Relaxed structures from a DFT study of the intrinsic stacking fault on (111) in a random zinc-blende In0.75Ga0.25P alloy

They can include metastable forms and reference structures, such as a clean host or a free molecule. Learned potentials proposed many of the starting structures, and made any amorphous part.

The alloy (18 Ga, 54 In and 72 P atoms), relaxed in r2SCAN:
144
Lattice="12.2838 -7.0921 0 0 14.1841 0 0 -2.364 20.0772" pbc="T T T"
Ga 12.282 -2.351 0.346
Ga 10.251 -5.818 0.433
In 4.075 -2.405 0.436
Ga 8.249 -2.409 0.444
In 6.163 1.137 0.408
In 10.271 1.1 0.379
In 1.998 1.231 0.431
In 4.031 4.733 0.427
In 8.223 4.766 0.411
In 2.018 8.219 0.401
In 0.019 11.86 0.428
In 6.174 8.314 0.472
P 10.257 -5.857 2.806
P 8.196 -2.377 2.817
P 0.155 4.811 2.752
P 6.114 1.172 2.941
P 10.266 1.206 2.92
P 8.173 4.77 2.943
P 3.944 -2.475 3
P 2.088 1.04 2.983
P 3.995 4.778 2.976
P 2.133 8.193 2.98
P 6 8.345 3.01
P 0.114 11.876 2.979
In 6.087 -1.247 3.715
In 10.297 -1.211 3.687
In 0.064 2.411 3.692
Ga 2.058 5.911 3.715
In 8.171 -4.748 3.758
Ga 2.056 -1.218 3.78
In 4.075 2.386 3.844
In 8.174 2.376 3.789
In 10.263 5.961 3.754
Ga 4.025 9.434 3.761
In 0.066 9.458 3.779
In 6.1 5.94 3.859
P 2.051 5.792 6.114
P 4.07 9.41 6.133
P 2.033 -1.172 6.168
P 6.132 -1.208 6.249
P 10.226 -1.224 6.238
P 0.155 2.457 6.243
P 8.222 -4.896 6.317
P 8.035 2.437 6.335
P 12.221 2.364 6.305
P 10.145 6.005 6.302
P 4.136 2.532 6.399
P 6.255 5.875 6.424
Ga 2.091 3.592 7.033
In 12.276 -7.031 7.09
In 6.144 -3.611 7.066
In 10.279 -3.608 7.122
In 8.18 0.013 7.1
In 4.081 0.056 7.08
In 10.151 3.596 7.142
In 0.037 7.036 7.08
In 4.069 7.042 7.077
In 2.046 10.623 7.094
Ga 6.143 3.616 7.178
Ga 8.21 7.058 7.173
P 2.052 3.596 9.415
P 12.184 -7.026 9.645
P 6.137 -3.568 9.606
P 4.069 -0.002 9.618
P 8.23 -0.035 9.637
P 6.239 3.658 9.568
P 8.296 7.047 9.586
P 0.094 7.115 9.627
P 3.956 7.168 9.632
P 10.28 -3.687 9.658
P 10.118 3.6 9.684
P 2.005 10.511 9.652
Ga 10.225 -5.926 10.448
In 6.164 1.226 10.428
In 2.011 1.263 10.411
In 4.071 4.749 10.433
Ga 8.194 4.78 10.397
In 6.151 8.217 10.41
In 4.057 -2.401 10.48
In 8.233 -2.433 10.478
In 10.287 1.183 10.497
In 0.035 4.711 10.504
In 12.251 4.744 10.458
Ga 2 8.253 10.459
P 8.181 4.744 12.792
P 10.245 -5.757 12.863
P 1.9 8.182 12.864
P 8.347 -2.458 13.024
P 4.075 -2.357 13.021
P 6.18 1.155 12.976
P 2.035 1.376 12.964
P 3.929 4.645 13.004
P 6.092 8.227 12.952
P 0.015 11.887 12.994
P 10.401 1.08 13.05
P 0.023 4.719 13.081
In 6.181 -3.565 13.796
Ga 10.325 -3.536 13.79
In 8.258 -0.049 13.827
In -0.001 0.114 13.803
In 4.04 0.067 13.836
In 10.234 3.536 13.753
In 6.123 3.57 13.764
Ga 0.051 7.006 13.833
In 3.994 7.067 13.797
In 8.23 7.121 13.753
In 2.01 10.552 13.825
Ga 1.978 3.563 13.859
P 10.38 -3.492 16.205
P 6.138 -3.518 16.326
P 1.944 3.472 16.269
P 10.23 3.544 16.297
P 6.138 3.599 16.31
P 0.137 6.973 16.264
P 8.234 7.147 16.305
P 8.184 -0.007 16.365
P 0.1 0.063 16.358
P 3.925 0.076 16.392
P 3.981 7.156 16.357
P 2.001 10.451 16.379
In 4.024 -2.376 17.148
In 10.328 1.135 17.111
Ga 0.045 4.687 17.068
In 4.01 4.727 17.11
Ga 2.01 8.198 17.148
In 10.3 -5.846 17.219
In 8.261 -2.413 17.152
Ga 1.99 1.236 17.16
In 6.088 1.202 17.156
In 8.208 4.773 17.202
In 6.125 8.285 17.182
In 0.003 11.831 17.166
P 0.008 4.584 19.491
P 2.023 8.236 19.531
P 1.922 1.255 19.563
P 4.133 4.744 19.64
P 6.269 -5.835 19.73
P 8.213 -2.541 19.7
P 4.048 -2.37 19.678
P 10.268 1.145 19.654
P 6.135 1.189 19.687
P 8.319 4.842 19.743
P 12.153 4.824 19.71
P 10.259 -5.88 19.793

The alloy (18 Ga, 54 In and 72 P atoms), relaxed in r2SCAN:
144
Lattice="12.2838 -7.0921 0 0 14.1841 0 2.0473 1.182 20.0778" pbc="T T T"
Ga 12.284 -2.356 0.349
Ga 10.247 -5.813 0.435
Ga 8.255 -2.402 0.447
In 6.166 1.136 0.415
In 10.271 1.097 0.376
In 1.998 1.237 0.433
In 4.032 4.732 0.434
In 8.225 4.766 0.413
In 12.296 4.763 0.428
In 2.024 8.219 0.395
In 4.07 11.786 0.426
In 6.174 8.313 0.461
P 8.202 -2.375 2.822
P 12.438 -2.29 2.758
P 10.255 8.328 2.81
P 6.114 1.168 2.947
P 10.265 1.198 2.917
P 8.172 4.767 2.943
P 2.086 1.04 2.985
P 3.993 4.772 2.982
P 12.393 4.783 2.979
P 2.131 8.187 2.973
P 5.999 8.342 3
P 3.942 11.71 2.988
In 12.346 -4.685 3.709
In 6.087 -1.253 3.714
In 10.303 -1.214 3.703
Ga 2.057 5.906 3.718
Ga 4.024 9.434 3.741
In 4.074 2.381 3.85
In 8.178 2.373 3.788
In 12.347 2.363 3.768
In 10.26 5.962 3.757
In 8.168 9.435 3.76
Ga 2.055 12.965 3.774
In 6.099 5.939 3.852
P 2.052 5.788 6.118
P 4.069 9.417 6.108
P 6.141 -1.215 6.249
P 2.04 13.012 6.161
P 12.441 -4.638 6.265
P 10.242 -1.219 6.259
P 8.047 2.443 6.331
P 12.217 2.371 6.292
P 10.14 6.015 6.307
P 8.222 9.289 6.32
P 4.141 2.527 6.404
P 6.25 5.875 6.416
In 10.278 -3.608 7.141
In 4.092 0.047 7.079
In 8.184 0.019 7.096
In 12.339 -0.036 7.091
Ga 2.099 3.588 7.051
In 10.158 3.609 7.147
In 4.069 7.057 7.053
In 12.283 7.139 7.096
In 2.045 10.619 7.073
In 6.137 10.563 7.062
Ga 6.15 3.614 7.168
Ga 8.194 7.057 7.177
P 2.069 3.59 9.438
P 4.082 -0.022 9.617
P 8.227 -0.023 9.632
P 12.41 0.063 9.64
P 6.249 3.655 9.555
P 8.269 7.038 9.592
P 3.957 7.198 9.602
P 2.008 10.501 9.626
P 6.117 10.591 9.6
P 10.27 -3.695 9.682
P 10.131 3.612 9.69
P 12.192 7.123 9.651
In 8.194 -2.428 10.444
In 2.022 1.235 10.407
In 6.157 1.234 10.436
In 4.104 4.794 10.389
Ga 8.196 4.769 10.407
Ga 10.217 8.216 10.417
In 12.321 -2.35 10.461
In 10.29 1.194 10.479
In 12.282 4.71 10.5
In 6.13 8.21 10.465
Ga 2.042 8.28 10.513
In 4.041 11.76 10.477
P 8.209 4.699 12.809
P 10.227 8.265 12.809
P 4.075 4.895 12.946
P 8.127 -2.407 12.98
P 12.305 -2.2 13.014
P 10.395 1.094 13.024
P 6.121 1.2 12.988
P 2.052 1.269 12.956
P 5.983 8.187 13.028
P 2.057 8.274 12.961
P 3.943 11.728 13.018
P 12.443 4.628 13.051
In 8.168 7.073 13.746
In 10.26 -3.532 13.771
In 4.048 -0.044 13.835
In 8.223 -0.004 13.791
Ga 12.386 0.047 13.805
In 10.271 3.518 13.777
In 6.105 3.623 13.802
Ga 4.004 7.105 13.803
In 12.293 7.08 13.755
Ga 2.074 10.526 13.846
In 2.066 3.645 13.853
In 6.053 10.6 13.852
P 12.43 0.078 16.215
P 3.973 7.02 16.233
P 10.273 -3.499 16.322
P 8.182 0.032 16.323
P 10.212 3.553 16.325
P 8.185 7.128 16.295
P 12.288 7.092 16.298
P 2.169 10.505 16.273
P 4.051 -0.172 16.388
P 2.156 3.602 16.393
P 5.981 3.632 16.365
P 6.035 10.694 16.399
In 6.076 1.186 17.147
In 10.3 1.153 17.141
In 12.36 4.678 17.1
Ga 2.094 8.232 17.086
In 6.05 8.251 17.097
Ga 4.05 11.746 17.139
In 8.176 -2.346 17.198
In 12.345 -2.291 17.21
In 2.053 1.188 17.194
In 8.133 4.746 17.167
Ga 4.046 4.792 17.151
In 10.254 8.307 17.199
P 2.061 8.127 19.501
P 4.065 11.785 19.526
P 12.31 4.688 19.645
P 3.976 4.806 19.558
P 6.182 8.282 19.631
P 14.198 -5.814 19.729
P 8.318 -2.281 19.741
P 10.259 1.01 19.692
P 6.097 1.187 19.676
P 8.183 4.734 19.695
P 10.367 8.385 19.741
P 12.307 -2.33 19.79

The alloy (18 Ga, 54 In and 72 P atoms), relaxed in r2SCAN:
144
Lattice="12.2838 -7.0921 0 0 14.1841 0 -2.0473 1.182 20.0803" pbc="T T T"
Ga 0.003 4.742 0.346
Ga 10.246 -5.814 0.429
Ga 8.251 -2.405 0.441
In 6.157 1.139 0.408
In 10.273 1.095 0.374
In 1.997 1.238 0.437
In 4.031 4.728 0.43
In 8.218 4.772 0.414
In 2.019 8.227 0.398
In 4.064 11.78 0.436
In 0.021 11.858 0.428
In 6.182 8.314 0.465
P 10.257 -5.857 2.803
P 8.2 -2.381 2.816
P 0.161 4.805 2.754
P 6.11 1.168 2.938
P 10.271 1.198 2.914
P 8.171 4.772 2.942
P 2.089 1.042 2.99
P 3.995 4.772 2.982
P 2.137 8.189 2.977
P 6.002 8.341 3.007
P 3.942 11.706 2.997
P 0.118 11.877 2.978
In 6.088 -1.252 3.706
In 10.303 -1.218 3.686
In 0.062 2.41 3.705
Ga 2.059 5.908 3.724
In 10.264 5.961 3.747
In 8.175 2.373 3.766
Ga 4.027 9.432 3.758
In 8.172 9.432 3.761
In 0.069 9.458 3.765
Ga 2.06 12.967 3.784
In 4.077 2.384 3.856
In 6.098 5.939 3.864
P 2.047 5.792 6.128
P 4.068 9.415 6.131
P 2.043 -1.167 6.172
P 6.133 -1.207 6.24
P 10.234 -1.23 6.236
P 8.035 2.439 6.306
P 0.148 2.458 6.261
P 10.143 6.009 6.294
P 8.219 9.277 6.321
P -0.061 9.465 6.287
P 4.141 2.535 6.411
P 6.246 5.872 6.43
In 10.265 -3.61 7.142
In 8.187 0.019 7.065
In -0.005 0.051 7.089
In 4.093 0.059 7.092
Ga 2.091 3.587 7.05
In 10.147 3.596 7.108
In 0.031 7.056 7.078
In 4.064 7.052 7.083
In 2.042 10.626 7.094
In 6.148 10.574 7.057
Ga 6.158 3.612 7.183
Ga 8.203 7.041 7.179
P 2.059 3.582 9.436
P 4.093 0.003 9.632
P 8.249 -0.023 9.594
P 6.273 3.642 9.576
P 10.117 3.585 9.642
P 8.291 7.014 9.596
P 0.079 7.157 9.626
P 3.954 7.184 9.639
P 6.145 10.617 9.594
P -0.098 14.222 9.641
P 10.253 -3.693 9.684
P 1.997 10.515 9.654
In 2.009 1.23 10.422
In 6.205 1.213 10.449
In 0.022 4.743 10.437
Ga 8.233 4.744 10.441
In 4.109 4.754 10.39
In 6.163 8.224 10.408
Ga 10.22 8.224 10.427
In 8.21 -2.389 10.483
In 10.262 1.205 10.525
Ga 1.992 8.265 10.485
In -0.062 11.805 10.465
In 4.061 11.774 10.458
P 10.233 -5.865 12.823
P 8.335 4.631 12.868
P 4.122 4.681 12.942
P 1.887 8.199 12.903
P 6.149 8.275 12.95
P 8.205 -2.197 13.031
P 6.306 1.1 13.005
P 2.022 1.209 12.976
P -0.004 4.894 12.982
P -0.147 11.726 13.008
P 4.04 11.786 12.992
P 10.249 1.18 13.095
In 8.229 7.039 13.738
In 6.167 -3.508 13.821
In 10.252 -3.49 13.798
In 4.128 0.011 13.784
Ga 8.275 0.041 13.842
In 6.225 3.517 13.784
Ga 10.24 3.47 13.822
Ga -0.058 7.114 13.82
In 4.044 7.092 13.754
In 1.962 10.587 13.829
In -0.057 14.144 13.801
In 2.003 3.604 13.855
P 8.326 0.073 16.241
P -0.103 7.023 16.246
P 4.088 0.039 16.32
P 10.344 3.435 16.257
P 6.145 3.557 16.331
P 4.07 7.139 16.303
P 8.211 7.081 16.284
P 6.174 -3.487 16.359
P 10.345 -3.503 16.356
P 1.885 3.623 16.403
P 1.934 10.689 16.381
P -0.049 14.019 16.361
Ga 10.285 1.151 17.069
In 8.274 4.687 17.133
Ga -0.056 4.785 17.148
In 1.953 8.262 17.132
Ga -0.05 11.754 17.117
In 10.246 -5.903 17.195
In 4.066 -2.338 17.202
In 8.263 -2.3 17.217
In 1.976 1.173 17.154
In 6.202 1.158 17.155
In 4.049 4.749 17.154
In 6.163 8.299 17.176
P 10.253 1.041 19.492
P -0.029 11.787 19.512
P -0.125 4.804 19.556
P 10.105 -5.813 19.729
P 4.215 -2.281 19.745
P 6.16 1.012 19.702
P 1.995 1.178 19.682
P 4.089 4.736 19.686
P 8.215 4.693 19.669
P 2.085 8.287 19.656
P 6.274 8.384 19.726
P 8.217 -2.33 19.794

The alloy (18 Ga, 54 In and 72 P atoms), relaxed in r2SCAN:
144
Lattice="12.2838 -7.0921 0 0 14.1841 0 2.0473 1.182 20.0791" pbc="T T T"
Ga 10.249 -5.815 0.428
Ga 8.263 -2.401 0.422
Ga 12.273 -2.362 0.362
In 6.164 1.141 0.411
In 10.253 1.095 0.39
In 1.995 1.233 0.434
In 4.017 4.737 0.417
In 8.213 4.766 0.42
In 12.289 4.756 0.414
In 2.02 8.223 0.413
In 4.092 11.788 0.438
In 6.186 8.328 0.467
P 8.205 -2.375 2.801
P 12.435 -2.294 2.768
P 10.257 8.328 2.802
P 6.115 1.172 2.943
P 10.26 1.199 2.93
P 8.168 4.77 2.948
P 2.086 1.039 2.985
P 3.989 4.776 2.969
P 12.392 4.781 2.968
P 2.132 8.191 2.991
P 6.004 8.352 3.006
P 3.952 11.711 2.997
In 12.344 -4.69 3.712
In 6.098 -1.249 3.708
In 10.297 -1.216 3.702
Ga 2.055 5.906 3.723
In 10.262 5.961 3.75
In 4.073 2.387 3.84
In 8.171 2.378 3.794
In 12.345 2.368 3.776
In 6.092 5.944 3.848
Ga 4.028 9.438 3.757
In 8.176 9.441 3.755
Ga 2.055 12.961 3.768
P 2.047 5.787 6.125
P 4.073 9.42 6.128
P 6.144 -1.21 6.241
P 2.035 13.004 6.156
P 12.432 -4.649 6.267
P 10.229 -1.227 6.256
P 8.032 2.444 6.335
P 12.213 2.371 6.302
P 10.139 6.005 6.298
P 8.228 9.287 6.313
P 4.131 2.533 6.394
P 6.243 5.876 6.413
Ga 2.085 3.582 7.049
In 8.182 0.023 7.101
In 12.322 -0.043 7.083
In 4.088 0.053 7.054
In 10.146 3.602 7.15
In 4.065 7.055 7.068
In 12.279 7.128 7.097
In 2.043 10.618 7.091
In 6.156 10.572 7.06
In 10.277 -3.611 7.151
Ga 6.137 3.619 7.171
Ga 8.197 7.053 7.161
P 2.05 3.576 9.436
P 4.086 -0.009 9.587
P 8.233 -0.007 9.637
P 12.387 0.054 9.631
P 6.23 3.661 9.56
P 8.279 7.035 9.571
P 3.966 7.196 9.622
P 6.169 10.617 9.598
P 10.278 -3.697 9.694
P 10.111 3.607 9.693
P 12.19 7.105 9.653
P 2.014 10.506 9.652
In 2.018 1.215 10.399
In 6.154 1.236 10.426
In 4.072 4.78 10.392
Ga 8.178 4.777 10.402
In 6.159 8.228 10.428
Ga 10.22 8.209 10.411
In 4.079 11.776 10.431
In 8.237 -2.395 10.483
In 12.32 -2.35 10.48
In 10.288 1.201 10.508
In 12.257 4.693 10.505
Ga 2.019 8.262 10.485
P 8.135 4.729 12.793
P 10.25 8.241 12.791
P 2.033 1.176 12.942
P 3.909 4.824 12.942
P 1.95 8.204 12.903
P 8.356 -2.264 13.025
P 12.314 -2.227 13.041
P 6.121 1.218 12.971
P 6.131 8.295 12.971
P 4.127 11.799 12.953
P 10.372 1.117 13.061
P 12.298 4.525 13.052
In 12.259 -4.68 13.747
In 10.224 5.865 13.735
In 6.18 -1.181 13.834
Ga 10.324 -1.153 13.802
Ga 12.336 2.25 13.813
In 4.048 2.441 13.83
In 8.246 2.36 13.754
In 6.07 5.889 13.779
Ga 2.008 5.978 13.805
In 4.01 9.423 13.818
In 8.242 9.476 13.768
In 2.055 12.962 13.824
P 10.256 -1.222 16.181
P 12.432 2.248 16.224
P 2.153 6.007 16.238
P 12.286 -4.701 16.288
P 8.207 2.339 16.302
P 6.005 5.849 16.338
P 10.241 5.894 16.292
P 8.169 9.428 16.312
P 6.005 -1.26 16.382
P 4.071 2.544 16.377
P 3.956 9.515 16.385
P 2.174 12.98 16.374
In 10.3 1.134 17.109
In 6.095 1.185 17.146
In 12.341 4.664 17.096
Ga 4.032 4.799 17.139
Ga 2.077 8.24 17.122
In 6.06 8.273 17.124
In 8.186 -2.355 17.156
In 12.353 -2.307 17.166
In 2.054 1.217 17.183
In 8.145 4.727 17.155
In 10.253 8.284 17.197
Ga 4.06 11.779 17.164
P 2.048 8.124 19.538
P 12.289 4.679 19.649
P 3.952 4.801 19.557
P 4.085 11.791 19.553
P 14.197 -5.817 19.726
P 8.331 -2.275 19.713
P 10.25 1.012 19.672
P 6.097 1.186 19.683
P 8.174 4.738 19.691
P 6.188 8.302 19.657
P 10.369 8.383 19.744
P 12.312 -2.338 19.763

The alloy (18 Ga, 54 In and 72 P atoms), relaxed in r2SCAN:
144
Lattice="12.2838 -7.0921 0 0 14.1841 0 -2.0473 1.182 20.0792" pbc="T T T"
Ga 10.252 -5.821 0.433
Ga 8.261 -2.408 0.44
In 10.274 1.095 0.395
In 2 1.237 0.432
In 6.147 1.157 0.414
Ga 0.013 4.73 0.35
In 4.02 4.737 0.417
In 8.195 4.779 0.413
In 2.028 8.225 0.413
In 0.025 11.847 0.425
In 4.071 11.777 0.432
In 6.179 8.314 0.458
P 10.256 -5.861 2.806
P 8.205 -2.382 2.815
P 0.161 4.798 2.759
P 6.106 1.178 2.945
P 10.268 1.198 2.936
P 8.159 4.771 2.942
P 2.086 1.04 2.985
P 3.99 4.776 2.969
P 2.137 8.191 2.99
P 6 8.343 3
P 3.945 11.707 2.994
P 0.117 11.872 2.975
In 6.092 -1.248 3.7
In 10.304 -1.221 3.697
In 0.062 2.403 3.709
Ga 2.059 5.905 3.724
In 10.26 5.954 3.742
In 8.171 2.377 3.784
Ga 4.032 9.436 3.76
In 8.171 9.432 3.756
In 0.068 9.458 3.781
Ga 2.058 12.963 3.776
In 4.068 2.39 3.85
In 6.089 5.944 3.858
P 2.051 5.787 6.127
P 4.081 9.418 6.133
P 2.041 -1.178 6.163
P 6.141 -1.205 6.234
P 10.237 -1.23 6.251
P 0.154 2.446 6.264
P 8.03 2.445 6.327
P 10.142 6.002 6.29
P 8.224 9.283 6.314
P -0.063 9.465 6.305
P 4.132 2.537 6.403
P 6.242 5.881 6.421
In 10.276 -3.617 7.139
In -0.005 0.038 7.089
In 8.186 0.021 7.082
In 4.089 0.056 7.065
Ga 2.087 3.585 7.059
In 10.144 3.599 7.137
In 0.043 7.051 7.083
In 4.061 7.056 7.084
In 2.052 10.618 7.095
In 6.158 10.581 7.065
Ga 6.138 3.624 7.175
Ga 8.203 7.048 7.162
P 2.047 3.58 9.449
P 6.163 -3.552 9.605
P 4.08 0.002 9.6
P 8.231 -0.011 9.616
P 6.225 3.672 9.565
P 8.284 7.027 9.572
P 0.099 7.146 9.63
P 3.952 7.197 9.642
P -0.1 14.198 9.643
P 10.268 -3.711 9.679
P 10.102 3.598 9.677
P 2.018 10.505 9.655
In 2.003 1.217 10.409
In 6.164 1.244 10.408
In 4.067 4.782 10.424
Ga 8.184 4.77 10.411
In 6.163 8.23 10.397
Ga 10.221 8.203 10.421
In 8.248 -2.391 10.479
In 10.28 1.195 10.496
In 0.012 4.737 10.462
Ga 2.001 8.267 10.512
In -0.036 11.782 10.468
In 4.071 11.789 10.45
P 8.154 4.719 12.806
P 10.255 8.238 12.808
P 6.148 1.229 12.946
P 1.915 8.213 12.941
P 6.15 8.301 12.929
P 4.116 -2.362 12.977
P 8.384 -2.254 13.022
P 10.36 1.113 13.048
P 2.005 1.174 12.956
P 3.909 4.825 12.983
P -0.01 4.858 13.014
P -0.005 11.616 13.003
In 8.243 -4.694 13.754
In 6.209 -1.167 13.792
Ga 10.331 -1.129 13.849
In -0.039 2.43 13.789
In 4.058 2.403 13.8
In 8.261 2.353 13.794
In 6.1 5.909 13.763
In 10.241 5.862 13.755
Ga 1.949 5.953 13.784
Ga -0.011 9.38 13.827
In 4.03 9.415 13.767
In 2.005 12.951 13.824
P 1.913 5.869 16.197
P 8.221 -4.704 16.294
P 6.162 -1.222 16.325
P 10.353 -1.096 16.266
P 4.109 2.324 16.336
P -0.029 2.533 16.346
P 6.171 5.88 16.312
P 10.355 5.884 16.322
P 4.063 9.427 16.312
P -0.112 9.506 16.25
P 8.332 2.273 16.356
P 1.907 12.924 16.374
In 1.985 1.18 17.148
Ga 10.303 1.157 17.104
In 4.031 4.741 17.108
Ga -0.033 4.798 17.1
In 1.957 8.261 17.096
Ga -0.038 11.761 17.104
In 10.259 -5.893 17.189
In 8.281 -2.324 17.206
In 6.198 1.145 17.189
In 8.265 4.69 17.162
In 6.165 8.285 17.169
In 4.067 11.815 17.19
P 10.259 1.034 19.526
P -0.12 4.796 19.529
P -0.018 11.777 19.51
P 2.086 8.294 19.631
P 10.11 -5.822 19.73
P 4.225 -2.281 19.739
P 6.152 1.02 19.735
P 1.998 1.178 19.683
P 4.069 4.746 19.655
P 8.198 4.694 19.698
P 6.276 8.391 19.725
P 8.229 -2.341 19.792

The alloy (18 Ga, 54 In and 72 P atoms), relaxed in r2SCAN:
144
Lattice="12.2838 -7.0921 0 0 14.1841 0 0 -2.364 20.0796" pbc="T T T"
Ga 10.257 -5.831 0.437
Ga 8.255 -2.402 0.438
In 6.159 1.144 0.414
In 10.269 1.109 0.389
In 1.988 1.211 0.431
Ga -0.001 4.741 0.365
In 4.026 4.747 0.419
In 8.22 4.77 0.407
In 2.02 8.24 0.417
In 0.014 11.849 0.408
In 4.073 11.778 0.428
In 6.177 8.326 0.467
P 10.263 -5.867 2.809
P 8.2 -2.376 2.813
P 0.153 4.808 2.769
P 6.109 1.172 2.945
P 10.263 1.207 2.929
P 8.169 4.768 2.937
P 3.946 -2.478 2.991
P 2.081 1.032 2.982
P 3.991 4.781 2.972
P 2.136 8.197 2.993
P 6.003 8.348 3.006
P 0.113 11.87 2.962
In 6.09 -1.25 3.707
In 10.295 -1.21 3.699
In 0.063 2.407 3.706
Ga 2.058 5.912 3.724
In 10.263 5.95 3.748
In 8.177 -4.749 3.753
Ga 2.055 -1.226 3.771
In 4.067 2.388 3.837
In 8.168 2.378 3.791
Ga 4.032 9.438 3.764
In 0.064 9.461 3.781
In 6.097 5.942 3.851
P 2.048 5.795 6.125
P 4.079 9.421 6.136
P 2.038 -1.179 6.157
P 6.143 -1.205 6.24
P 8.225 -4.895 6.312
P 10.229 -1.22 6.252
P 0.153 2.45 6.261
P 8.03 2.448 6.335
P 12.22 2.375 6.306
P 10.14 6 6.293
P 4.13 2.534 6.392
P 6.246 5.88 6.414
Ga 2.089 3.591 7.047
In 12.277 -7.054 7.081
In 6.156 -3.603 7.069
In 10.277 -3.609 7.137
In 8.183 0.027 7.101
In 4.088 0.053 7.06
In 10.148 3.597 7.15
In 0.037 7.051 7.087
In 4.067 7.053 7.076
In 2.05 10.621 7.098
Ga 6.132 3.623 7.171
Ga 8.203 7.054 7.159
P 2.054 3.584 9.433
P 12.184 -7.086 9.633
P 6.162 -3.556 9.61
P 4.082 -0.014 9.594
P 8.229 -0.009 9.638
P 6.221 3.666 9.561
P 8.286 7.033 9.567
P 0.095 7.138 9.636
P 3.962 7.186 9.632
P 10.273 -3.703 9.676
P 10.111 3.592 9.692
P 2.019 10.502 9.658
Ga 10.23 -5.972 10.407
In 2.005 1.218 10.366
In 6.151 1.242 10.419
In 4.067 4.776 10.434
Ga 8.182 4.771 10.388
In 6.163 8.228 10.404
In 4.071 -2.406 10.47
In 8.246 -2.397 10.485
In 10.282 1.19 10.528
In 0.026 4.728 10.471
In 12.255 4.69 10.492
Ga 2.011 8.256 10.485
P 10.271 -5.933 12.791
P 8.144 4.727 12.772
P 2.008 1.186 12.901
P 1.934 8.198 12.899
P 6.141 8.302 12.939
P 4.112 -2.376 13.003
P 8.377 -2.269 13.027
P 6.123 1.231 12.961
P 0.015 4.839 13.028
P 3.904 4.821 12.999
P 0.01 11.626 13.035
P 10.367 1.106 13.09
In 10.222 5.874 13.713
In 8.251 -4.718 13.755
In 12.271 -4.686 13.808
In 2.02 -1.182 13.828
In 6.207 -1.169 13.805
Ga 10.343 -1.171 13.842
In 4.022 2.398 13.826
In 8.243 2.372 13.765
In 6.1 5.905 13.758
Ga 1.956 5.971 13.807
Ga 0.046 9.361 13.807
In 4.012 9.395 13.795
P 10.379 -1.285 16.245
P 1.919 5.983 16.239
P 0.14 9.419 16.214
P 8.215 -4.781 16.294
P 6.162 -1.217 16.343
P 8.214 2.365 16.315
P 6.119 5.877 16.303
P 10.244 5.95 16.263
P 2.027 -1 16.376
P 3.948 2.312 16.374
P 0.098 2.442 16.377
P 3.951 9.368 16.351
In 4.038 -2.376 17.143
In 10.326 1.138 17.079
Ga 0.05 4.723 17.104
In 3.994 4.749 17.106
Ga 2.002 8.225 17.099
In 0.008 11.825 17.125
In 10.302 -5.88 17.244
In 8.259 -2.406 17.152
Ga 1.995 1.238 17.19
In 6.106 1.189 17.152
In 8.216 4.755 17.195
In 6.116 8.269 17.172
P 0.017 4.595 19.529
P 2.025 8.243 19.502
P 10.255 1.144 19.633
P 1.917 1.242 19.593
P 4.128 4.767 19.643
P 6.273 -5.823 19.725
P 8.211 -2.528 19.707
P 4.05 -2.37 19.681
P 6.131 1.195 19.69
P 8.32 4.846 19.743
P 12.147 4.808 19.683
P 10.267 -5.893 19.816
